Relaxed surfaces of Hf7N8 (R-3m)

Miller indices refer to the conventional cell with roughly a = 3.3 Å, c = 57.9 Å. A slab's termination, or an adsorbate's site, needn't be the most stable one. Unless it was free, the lattice is the bulk crystal's, which may come from another functional.

A (0001) slab (7 Hf and 8 N atoms), relaxed in r2SCAN+rVV10:
15
Lattice="3.2626 0 0 -1.6313 2.8255 0 0 0 32.3887" pbc="T T F"
N 0 0 7.415
Hf 1.631 0.942 8.133
N 0 1.884 9.795
Hf 0 0 10.969
N 1.631 0.942 12.19
Hf 0 1.884 13.578
N 1.631 0.942 14.978
Hf 0 0 16.194
N 0 1.884 17.411
Hf 1.631 0.942 18.811
N 0 1.884 20.199
Hf 0 0 21.42
N 1.631 0.942 22.594
Hf 0 1.884 24.255
N 0 0 24.974

A (01-15) slab (28 Hf and 32 N atoms), relaxed in r2SCAN+rVV10:
60
Lattice="3.2626 0 0 1.6313 19.718 0 0 0 28.1407" pbc="T T F"
Hf 1.631 14.795 7.955
N 3.263 13.275 8.245
N 1.631 6.659 8.769
Hf 1.631 11.914 8.903
N 3.263 15.974 8.957
N 3.263 10.422 9.228
Hf 1.631 8.632 9.457
Hf 3.263 5.876 9.748
Hf 1.631 16.866 10.174
N 3.263 7.955 10.427
Hf 3.263 14.13 10.434
N 1.631 3.819 10.562
N 1.631 12.528 10.928
Hf 3.263 2.626 11.217
N 3.263 17.948 11.248
Hf 3.263 11.069 11.515
N 1.631 15.309 11.61
N 1.631 1.064 11.847
N 3.263 5.859 11.809
N 1.631 9.759 12.121
Hf 1.631 19.173 12.355
Hf 3.263 7.962 12.492
Hf 1.631 5.058 12.701
Hf 3.263 16.355 12.79
Hf 1.631 13.469 13.058
N 3.263 3.208 13.212
N 1.631 7.211 13.389
N 3.263 11.865 13.602
Hf 1.631 1.811 13.876
N 1.631 17.39 13.894
N 3.263 14.623 14.247
Hf 1.631 10.484 14.265
N 3.263 0.43 14.539
N 1.631 5.084 14.752
N 3.263 9.086 14.929
Hf 3.263 18.544 15.083
Hf 1.631 7.236 15.439
Hf 1.631 15.658 15.35
Hf 3.263 4.333 15.649
Hf 3.263 12.84 15.786
N 1.631 2.536 16.02
N 3.263 6.436 16.332
N 1.631 11.231 16.294
N 3.263 16.704 16.53
Hf 3.263 1.225 16.625
Hf 3.263 9.669 16.924
N 1.631 14.065 16.892
N 3.263 19.485 17.213
N 1.631 8.476 17.578
N 3.263 4.34 17.714
Hf 1.631 17.883 17.707
Hf 3.263 15.147 17.967
Hf 3.263 6.419 18.393
Hf 1.631 3.663 18.684
N 3.263 1.872 18.912
Hf 1.631 0.381 19.237
N 1.631 16.039 19.184
N 1.631 5.636 19.372
N 1.631 18.737 19.896
Hf 3.263 17.218 20.185

A (01-12) slab (28 Hf and 32 N atoms), relaxed in r2SCAN+rVV10 with the first 24 atoms held:
60
Lattice="3.2626 0 0 0 19.2398 0 0 0 27.698" pbc="T T F"
N 1.631 9.757 11.592
Hf 0 1.869 11.762
Hf 1.631 13.206 11.931
N 0 5.634 12.133
Hf 1.631 18.41 12.443
N 0 11.946 12.754
Hf 1.631 4.374 12.955
Hf 0 15.711 13.124
N 1.631 7.823 13.294
N 0 0.288 13.499
Hf 1.631 10.184 13.527
N 0 3.067 13.773
N 1.631 14.236 13.925
Hf 0 7.12 14.171
N 1.631 17.015 14.199
N 0 9.481 14.404
Hf 1.631 1.592 14.574
Hf 0 12.929 14.743
N 1.631 5.357 14.944
Hf 0 18.133 15.255
N 1.631 11.67 15.566
Hf 0 4.097 15.767
Hf 1.631 15.434 15.936
N 0 7.546 16.106
Hf 1.631 10.194 7.343
N 1.631 8.217 7.488
Hf 0 16.118 7.891
N 0 10.969 8.266
Hf 0 7.281 8.424
N 1.631 14.653 8.404
N 1.631 17.493 8.661
Hf 0 13.275 9.147
N 1.631 5.907 9.374
Hf 0 18.538 9.767
N 0 8.289 10.136
N 1.631 12.17 10.135
Hf 0 4.693 10.315
Hf 1.631 15.912 10.407
Hf 0 10.513 10.556
N 1.631 0.519 10.736
N 1.631 3.345 11.006
N 0 14.463 11.097
Hf 1.631 7.629 11.275
N 0 17.254 11.425
N 1.631 0.051 16.275
N 1.631 2.823 16.575
N 0 14.062 16.563
Hf 0 9.711 16.701
N 0 16.795 16.958
Hf 1.631 6.952 17.139
Hf 0 1.354 17.292
Hf 1.631 12.478 17.447
N 1.631 8.889 17.655
N 0 5.157 17.801
Hf 1.631 17.963 17.92
N 0 11.461 18.002
Hf 1.631 3.815 18.446
N 0 19.002 19.027
N 0 2.547 19.313
Hf 1.631 1.082 19.833

A (10-11) slab (28 Hf and 32 N atoms), relaxed in r2SCAN+rVV10 with the first 26 atoms held:
60
Lattice="3.2626 0 0 -1.6313 19.1705 0 0 0 26.9718" pbc="T T F"
N 1.631 18.048 11.194
N 1.631 15.259 11.331
Hf 1.631 11.192 11.531
N 1.631 8.823 11.648
Hf 1.631 5.362 11.818
Hf 1.631 0.139 12.075
Hf 0 14.087 12.332
N 0 10.625 12.502
Hf 0 8.256 12.619
N 0 4.189 12.819
N 0 1.4 12.956
Hf 1.631 16.74 13.144
N 1.631 12.961 13.33
N 1.631 6.626 13.642
Hf 1.631 2.847 13.828
N 0 18.187 14.016
N 0 15.398 14.153
Hf 0 11.331 14.353
N 0 8.961 14.47
Hf 0 5.5 14.64
Hf 0 0.278 14.897
Hf 1.631 14.225 15.154
N 1.631 10.764 15.324
Hf 1.631 8.395 15.441
N 1.631 4.328 15.641
N 1.631 1.539 15.778
Hf 1.631 16.528 7.86
N 1.631 12.328 8.055
N 1.631 6.445 8.443
N 0 17.964 8.437
N 0 15.187 8.6
Hf 0 11.33 8.687
N 0 9.3 9.017
Hf 0 5.444 9.122
Hf 1.631 13.904 9.403
Hf 1.631 19.112 9.386
Hf 1.631 8.204 9.621
N 1.631 4.045 10.14
N 1.631 1.255 10.197
Hf 0 16.592 10.414
N 0 12.667 10.491
N 0 6.522 10.899
Hf 0 2.706 11.007
Hf 0 16.881 15.965
N 0 13.065 16.073
N 0 6.919 16.481
Hf 0 2.995 16.558
N 1.631 15.542 16.832
N 1.631 18.332 16.775
Hf 1.631 11.383 17.351
Hf 1.631 0.475 17.586
Hf 1.631 5.682 17.569
Hf 0 14.142 17.85
N 0 10.287 17.955
Hf 0 8.257 18.285
N 0 4.4 18.372
N 0 1.623 18.535
N 1.631 13.142 18.529
N 1.631 7.259 18.917
Hf 1.631 3.059 19.112

A (0 1 -1 11) slab (35 Hf and 40 N atoms), relaxed in r2SCAN+rVV10:
75
Lattice="3.2626 0 0 1.6313 21.7705 0 0 0 27.7547" pbc="T T F"
N 3.263 5.456 7.585
N 3.263 15.448 7.924
Hf 1.631 4.486 8.337
N 1.631 12.014 8.672
N 3.263 1.929 8.763
Hf 3.263 7.201 8.78
Hf 3.263 13.599 8.759
N 1.631 8.99 8.933
Hf 1.631 16.306 8.891
Hf 3.263 10.525 9.01
Hf 1.631 0.642 9.076
N 1.631 20.717 9.312
N 1.631 6.267 9.51
Hf 3.263 19.116 9.596
N 1.631 14.403 10.117
N 1.631 3.821 10.277
N 3.263 17.023 10.484
Hf 3.263 2.784 10.928
N 1.631 0.772 11.145
N 3.263 10.567 11.104
Hf 1.631 12.265 11.061
Hf 1.631 9.001 11.35
Hf 1.631 5.698 11.506
N 3.263 7.582 11.533
Hf 3.263 15.126 11.481
Hf 1.631 21.035 11.48
N 3.263 19.511 11.768
Hf 1.631 17.821 11.948
N 3.263 4.732 12.128
N 3.263 13.045 12.506
N 3.263 2.333 12.948
N 1.631 15.697 12.901
Hf 3.263 10.902 13.382
N 1.631 9.215 13.511
Hf 1.631 1.371 13.642
N 1.631 21.223 13.719
Hf 3.263 7.67 13.814
Hf 1.631 13.703 13.877
Hf 3.263 19.735 13.941
N 1.631 6.182 14.036
Hf 3.263 4.264 14.112
N 1.631 18.191 14.244
Hf 3.263 16.503 14.372
N 1.631 3.302 14.806
N 1.631 11.709 14.854
N 3.263 14.361 15.249
N 1.631 0.903 15.627
Hf 1.631 9.584 15.806
N 3.263 7.895 15.987
N 3.263 19.824 16.222
Hf 1.631 21.707 16.249
Hf 1.631 6.371 16.274
Hf 3.263 12.28 16.273
Hf 1.631 18.405 16.405
N 3.263 4.863 16.609
Hf 1.631 15.14 16.693
N 3.263 16.839 16.651
Hf 1.631 2.851 16.827
N 3.263 10.382 17.271
N 3.263 1.814 17.478
N 1.631 13.003 17.638
Hf 3.263 8.289 18.159
N 1.631 21.138 18.245
N 1.631 6.688 18.443
Hf 3.263 4.993 18.679
Hf 3.263 16.88 18.744
N 1.631 18.415 18.822
Hf 1.631 11.1 18.864
N 1.631 3.706 18.991
Hf 3.263 13.807 18.996
Hf 3.263 20.204 18.975
N 1.631 15.391 19.082
Hf 3.263 1.149 19.417
N 3.263 11.957 19.83
N 1.631 0.179 20.17

A (1 0 -1 10) slab (35 Hf and 40 N atoms), relaxed in r2SCAN+rVV10 with the first 29 atoms held:
75
Lattice="3.2626 0 0 0 21.3384 0 0 0 28.3639" pbc="T T F"
Hf 1.631 11.178 11.833
Hf 0 4.692 11.874
N 0 0.26 11.955
Hf 1.631 1.935 12.181
N 0 16.078 12.571
N 1.631 13.515 12.782
N 1.631 9.049 12.88
N 0 11.043 12.949
N 0 6.576 13.046
N 1.631 4.013 13.258
Hf 0 18.157 13.648
N 1.631 19.831 13.874
Hf 0 8.914 13.996
Hf 1.631 15.399 13.955
Hf 0 0 14.182
Hf 1.631 5.939 14.409
Hf 0 12.425 14.368
N 1.631 1.507 14.49
Hf 0 3.182 14.716
N 1.631 17.326 15.106
N 0 14.762 15.317
N 0 10.296 15.415
N 1.631 12.29 15.484
N 1.631 7.823 15.582
N 0 5.26 15.793
Hf 1.631 19.404 16.183
N 0 21.078 16.409
Hf 1.631 10.161 16.531
Hf 0 16.646 16.49
N 0 13.74 8.026
N 1.631 7.561 8.185
N 0 4.42 8.295
N 1.631 10.579 8.522
Hf 0 9.329 8.63
Hf 0 6.387 8.829
Hf 0 15.632 8.816
Hf 1.631 12.7 8.87
N 1.631 17.33 8.858
Hf 1.631 3.599 9.238
Hf 0 18.807 9.296
N 1.631 20.369 9.444
Hf 0 0.726 9.797
N 1.631 14.868 10.134
N 0 8.289 10.434
N 1.631 5.511 10.528
N 0 12.231 10.502
N 0 2.786 10.78
Hf 1.631 16.921 11.209
Hf 0 14.117 11.435
N 0 18.597 11.392
Hf 1.631 7.559 11.482
Hf 1.631 20.158 11.674
Hf 1.631 1.18 16.69
Hf 0 7.221 16.929
Hf 1.631 13.78 16.882
N 0 2.741 16.972
Hf 1.631 4.418 17.155
N 0 18.552 17.584
N 1.631 15.827 17.836
N 0 9.108 17.862
N 0 13.05 17.93
N 1.631 6.471 18.23
Hf 0 20.613 18.566
N 1.631 0.969 18.92
Hf 0 2.532 19.068
Hf 1.631 17.739 19.126
N 1.631 4.008 19.506
Hf 0 5.706 19.548
Hf 1.631 8.638 19.494
Hf 0 14.951 19.535
Hf 0 12.01 19.734
N 1.631 10.76 19.842
N 0 16.918 20.069
N 1.631 13.777 20.179
N 0 7.598 20.338
